Relaxed structures from a DFT study of Sn on W's site in free-standing monolayer 2H-WS2

They can include metastable forms and reference structures, such as a clean host or a free molecule. Learned potentials proposed many of the starting structures, and made any amorphous part.

A slab (S72SnW35, charge -2), relaxed in rev-vdW-DF2:
108
Lattice="19.0394 0 0 -9.5197 16.4886 0 0 0 19" pbc="T T F"
S 3.184 1.837 7.942
S 6.355 1.829 7.929
S 9.519 1.83 7.925
S 12.683 1.829 7.926
S 15.856 1.838 7.94
S 0 1.985 7.919
S -1.597 4.645 7.906
S 1.598 4.645 7.907
S 4.762 4.589 7.929
S 7.933 4.58 7.928
S 11.105 4.58 7.927
S 14.277 4.589 7.927
S -3.174 7.346 7.921
S 3.174 7.346 7.921
S 6.345 7.328 7.926
S 9.519 7.327 7.928
S 12.694 7.329 7.926
S 0 7.353 7.924
S -4.745 10.067 7.921
S -1.581 10.079 7.92
S 1.58 10.079 7.92
S 4.744 10.066 7.921
S 7.926 10.069 7.928
S 11.113 10.069 7.928
S -6.296 12.782 7.907
S -3.152 12.811 7.925
S -0.001 12.817 7.92
S 3.151 12.811 7.923
S 6.296 12.782 7.906
S 9.52 12.811 7.941
S -7.8 15.495 7.92
S -4.698 15.549 7.907
S 4.698 15.548 7.905
S 7.8 15.495 7.918
S -1.571 15.563 7.921
S 1.57 15.563 7.92
Sn -0.001 0 9.498
W 7.938 2.747 9.501
W 11.101 2.747 9.5
W 4.769 2.753 9.501
W 14.27 2.753 9.499
W -1.639 2.857 9.499
W 1.639 2.857 9.501
W -3.171 5.529 9.5
W 0 5.531 9.5
W 3.171 5.529 9.501
W 6.348 5.5 9.501
W 9.52 5.495 9.501
W 12.691 5.5 9.5
W -4.756 8.246 9.501
W 4.755 8.246 9.501
W 7.93 8.24 9.501
W 11.109 8.24 9.501
W -1.588 8.26 9.501
W 1.587 8.26 9.501
W -6.317 10.977 9.501
W -3.16 10.983 9.501
W 0 10.992 9.501
W 3.16 10.983 9.5
W 6.317 10.977 9.5
W 9.519 10.981 9.501
W -7.865 13.64 9.501
W 7.864 13.64 9.499
W -4.729 13.722 9.501
W -1.573 13.733 9.501
W 1.572 13.733 9.5
W 4.729 13.722 9.499
W -6.226 16.478 9.501
W -3.145 16.47 9.501
W 0 16.483 9.5
W 3.145 16.47 9.499
W 6.225 16.478 9.498
S 3.183 1.837 11.06
S 6.356 1.829 11.074
S 9.52 1.83 11.075
S 12.684 1.829 11.072
S 15.855 1.837 11.057
S -0.001 1.984 11.08
S -1.598 4.644 11.093
S 1.597 4.644 11.095
S 4.762 4.589 11.074
S 7.934 4.58 11.074
S 11.106 4.579 11.074
S 14.277 4.588 11.072
S -3.174 7.345 11.08
S 3.173 7.346 11.081
S 6.345 7.328 11.076
S 9.52 7.327 11.074
S 12.694 7.328 11.076
S 0 7.353 11.077
S -4.744 10.066 11.08
S -1.581 10.079 11.081
S 1.581 10.079 11.081
S 4.744 10.067 11.08
S 7.926 10.069 11.073
S 11.113 10.069 11.074
S -6.296 12.783 11.095
S -3.151 12.811 11.077
S 0 12.817 11.081
S 3.151 12.811 11.076
S 6.295 12.783 11.093
S 9.519 12.812 11.059
S -7.802 15.496 11.08
S -4.698 15.549 11.095
S 4.699 15.549 11.092
S 7.8 15.496 11.079
S -1.571 15.563 11.08
S 1.571 15.563 11.079

A slab (S162SnW80, charge -2), relaxed in r2SCAN+rVV10:
243
Lattice="28.5298 0 0 -14.2649 24.7075 0 0 0 19" pbc="T T F"
S 6.357 1.827 7.941
S 9.52 1.828 7.938
S 12.683 1.829 7.937
S 15.846 1.829 7.937
S 19.01 1.828 7.938
S 22.173 1.827 7.941
S 0 1.971 7.937
S -1.597 4.646 7.923
S 1.597 4.645 7.923
S 4.761 4.591 7.941
S 7.929 4.578 7.939
S 11.098 4.576 7.938
S 14.265 4.575 7.938
S 17.432 4.576 7.938
S 20.6 4.578 7.939
S 23.769 4.591 7.941
S 6.343 7.33 7.938
S 9.512 7.323 7.938
S 12.68 7.321 7.938
S 15.849 7.321 7.938
S 19.018 7.323 7.938
S 22.187 7.33 7.938
S -3.176 7.354 7.935
S 0 7.36 7.939
S 3.176 7.354 7.935
S -4.757 10.081 7.936
S -1.586 10.089 7.935
S 1.586 10.089 7.935
S 4.757 10.081 7.936
S 7.925 10.069 7.938
S 11.095 10.066 7.938
S 14.265 10.065 7.938
S 17.435 10.066 7.938
S 20.604 10.069 7.937
S -6.337 12.813 7.937
S -3.168 12.82 7.936
S 0 12.823 7.936
S 3.168 12.82 7.936
S 6.336 12.813 7.937
S 9.507 12.809 7.938
S 12.679 12.809 7.938
S 15.851 12.809 7.938
S 19.023 12.809 7.937
S -7.913 15.547 7.936
S 7.913 15.547 7.936
S 11.088 15.549 7.938
S 17.441 15.549 7.938
S -4.746 15.554 7.936
S -1.582 15.558 7.936
S 1.582 15.558 7.936
S 4.746 15.554 7.936
S 14.265 15.551 7.939
S -9.484 18.279 7.935
S -6.321 18.289 7.935
S -3.16 18.296 7.936
S 0 18.298 7.936
S 3.16 18.296 7.936
S 6.32 18.289 7.935
S 9.484 18.279 7.935
S 12.669 18.289 7.941
S 15.861 18.289 7.941
S -11.04 21.001 7.923
S -7.891 21.027 7.938
S -4.735 21.036 7.935
S -1.579 21.041 7.936
S 1.578 21.041 7.936
S 4.735 21.036 7.935
S 7.891 21.027 7.938
S 11.04 21.001 7.923
S -12.557 23.722 7.937
S 12.557 23.722 7.937
S -9.443 23.768 7.923
S -6.308 23.781 7.935
S -3.156 23.786 7.936
S 0 23.788 7.936
S 3.156 23.786 7.936
S 6.308 23.781 7.935
S 9.443 23.768 7.923
S 3.186 1.839 7.954
S 25.344 1.839 7.954
S 14.265 21.028 7.953
Sn 0 -0.001 9.501
W 7.938 2.746 9.5
W 11.101 2.744 9.5
W 14.265 2.745 9.5
W 17.429 2.744 9.5
W 20.592 2.746 9.5
W 4.769 2.753 9.5
W 23.761 2.753 9.5
W -1.641 2.854 9.5
W 1.64 2.854 9.5
W -3.172 5.534 9.5
W 0 5.536 9.5
W 3.171 5.534 9.5
W 6.347 5.501 9.5
W 9.514 5.492 9.5
W 12.681 5.491 9.5
W 15.848 5.491 9.5
W 19.016 5.492 9.5
W 22.183 5.501 9.5
W 7.927 8.241 9.5
W 11.096 8.237 9.5
W 14.265 8.236 9.5
W 17.434 8.236 9.5
W 20.602 8.241 9.5
W -4.761 8.256 9.5
W -1.59 8.268 9.5
W 1.59 8.268 9.5
W 4.761 8.256 9.5
W -6.341 10.988 9.5
W -3.171 10.996 9.5
W 0 10.999 9.5
W 3.171 10.996 9.5
W 6.341 10.988 9.5
W 9.509 10.981 9.5
W 12.68 10.979 9.5
W 15.85 10.979 9.5
W 19.02 10.981 9.5
W -7.919 13.722 9.5
W -4.751 13.728 9.5
W -1.584 13.733 9.501
W 1.584 13.733 9.501
W 4.751 13.728 9.5
W 7.919 13.722 9.5
W 11.091 13.721 9.5
W 14.265 13.722 9.5
W 17.439 13.721 9.5
W -9.495 16.456 9.5
W -6.327 16.463 9.5
W -3.163 16.469 9.501
W 0 16.471 9.501
W 3.163 16.469 9.501
W 6.327 16.463 9.5
W 9.495 16.456 9.5
W 12.674 16.46 9.5
W 15.856 16.46 9.5
W -11.058 19.193 9.5
W -7.899 19.196 9.5
W -4.739 19.208 9.5
W -1.58 19.212 9.501
W 1.58 19.212 9.501
W 4.739 19.208 9.5
W 7.899 19.196 9.5
W 11.058 19.194 9.5
W 14.265 19.2 9.5
W -12.613 21.86 9.5
W -9.471 21.939 9.5
W 9.47 21.939 9.5
W 12.613 21.86 9.5
W -6.309 21.95 9.5
W -3.157 21.955 9.5
W 0 21.958 9.5
W 3.156 21.955 9.5
W 6.309 21.95 9.5
W -10.973 24.701 9.5
W -7.886 24.687 9.5
W -4.735 24.702 9.5
W -1.579 24.705 9.5
W 1.579 24.704 9.5
W 4.734 24.702 9.5
W 7.886 24.687 9.5
W 10.973 24.701 9.5
S 3.186 1.839 11.047
S 25.343 1.839 11.047
S 14.265 21.028 11.047
S 6.357 1.827 11.059
S 9.52 1.828 11.062
S 12.683 1.829 11.063
S 15.847 1.829 11.063
S 19.01 1.828 11.062
S 22.173 1.827 11.059
S 0 1.973 11.064
S -1.598 4.646 11.077
S 1.597 4.646 11.077
S 4.761 4.591 11.059
S 7.929 4.578 11.061
S 11.097 4.576 11.062
S 14.265 4.575 11.063
S 17.432 4.576 11.062
S 20.6 4.578 11.061
S 23.769 4.591 11.059
S 6.343 7.33 11.062
S 9.512 7.323 11.062
S 12.68 7.321 11.063
S 15.849 7.321 11.063
S 19.018 7.323 11.062
S 22.187 7.33 11.062
S -3.176 7.354 11.065
S 0 7.36 11.062
S 3.176 7.354 11.065
S -4.757 10.081 11.064
S -1.586 10.089 11.065
S 1.586 10.089 11.065
S 4.757 10.081 11.064
S 7.925 10.069 11.063
S 11.095 10.066 11.063
S 14.265 10.065 11.063
S 17.435 10.066 11.063
S 20.604 10.069 11.063
S -6.337 12.813 11.064
S -3.168 12.82 11.065
S 0 12.822 11.065
S 3.168 12.82 11.065
S 6.337 12.813 11.064
S 9.507 12.809 11.063
S 12.679 12.809 11.062
S 15.851 12.809 11.062
S 19.023 12.809 11.063
S -7.913 15.547 11.064
S 7.913 15.547 11.064
S 11.088 15.549 11.062
S 17.441 15.549 11.062
S -4.747 15.554 11.065
S -1.582 15.558 11.065
S 1.582 15.558 11.065
S 4.747 15.554 11.065
S 14.265 15.551 11.061
S -9.484 18.279 11.065
S -6.321 18.29 11.065
S -3.16 18.296 11.065
S 0 18.298 11.065
S 3.16 18.296 11.065
S 6.321 18.29 11.065
S 9.484 18.28 11.065
S 12.669 18.289 11.059
S 15.861 18.289 11.059
S -11.04 21.001 11.077
S -7.891 21.027 11.062
S -4.735 21.036 11.065
S -1.579 21.041 11.065
S 1.578 21.041 11.065
S 4.735 21.036 11.065
S 7.891 21.027 11.062
S 11.04 21.001 11.077
S -12.556 23.721 11.064
S 12.556 23.721 11.065
S -9.442 23.768 11.077
S -6.308 23.781 11.065
S -3.156 23.786 11.064
S 0 23.788 11.064
S 3.156 23.786 11.064
S 6.308 23.781 11.065
S 9.442 23.768 11.077
